Relaxed crystal structures

KPdSb (Cmcm), relaxed in r2SCAN:
{"group": "Cmcm", "cell": {"a": 3.36, "b": 13.986, "c": 6.752}, "sites": [["K", "4c", 0, 0.3267, 0.25], ["Pd", "4a", 0, 0, 0], ["Sb", "4c", 0, 0.595, 0.25]]}

NaPdSb (Cmcm), relaxed in r2SCAN:
{"group": "Cmcm", "cell": {"a": 3.28, "b": 12.794, "c": 6.43}, "sites": [["Na", "4c", 0, 0.3355, 0.25], ["Pd", "4a", 0, 0, 0], ["Sb", "4c", 0, 0.6129, 0.25]]}

LiPdSb (Cmcm), relaxed in r2SCAN:
{"group": "Cmcm", "cell": {"a": 3.137, "b": 11.714, "c": 6.282}, "sites": [["Li", "4c", 0, 0.3531, 0.25], ["Pd", "4a", 0, 0, 0], ["Sb", "4c", 0, 0.6345, 0.25]]}

Li3IrPd2 (P-6m2), relaxed in r2SCAN:
{"group": "P-6m2", "cell": {"a": 2.718, "c": 12.689}, "sites": [["Ir", "1a", 0, 0, 0], ["Pd", "2g", 0, 0, 0.3356], ["Li", "2h", "1/3", "2/3", 0.1661], ["Li", "1d", "1/3", "2/3", 0.5]]}

Li3RhPd2 (P-6m2), relaxed in r2SCAN:
{"group": "P-6m2", "cell": {"a": 2.727, "c": 12.604}, "sites": [["Rh", "1a", 0, 0, 0], ["Pd", "2g", 0, 0, 0.3348], ["Li", "2h", "1/3", "2/3", 0.165], ["Li", "1d", "1/3", "2/3", 0.5]]}

Li3IrPd2 (P-3m1), relaxed in r2SCAN:
{"group": "P-3m1", "cell": {"a": 2.717, "c": 12.688}, "sites": [["Ir", "1a", 0, 0, 0], ["Li", "2d", "1/3", "2/3", 0.1655], ["Pd", "2d", "1/3", "2/3", 0.6644], ["Li", "1b", 0, 0, 0.5]]}

Li3IrPd2 (P-6m2), relaxed in PBEsol:
{"group": "P-6m2", "cell": {"a": 2.692, "c": 12.705}, "sites": [["Ir", "1a", 0, 0, 0], ["Pd", "2i", "2/3", "1/3", 0.3358], ["Li", "2h", "1/3", "2/3", 0.1679], ["Li", "1d", "1/3", "2/3", 0.5]]}

Li3IrPd2 (P4/mmm), relaxed in r2SCAN:
{"group": "P4/mmm", "cell": {"a": 2.642, "c": 11.768}, "sites": [["Ir", "1a", 0, 0, 0], ["Pd", "2g", 0, 0, 0.3369], ["Li", "2h", 0.5, 0.5, 0.1684], ["Li", "1d", 0.5, 0.5, 0.5]]}
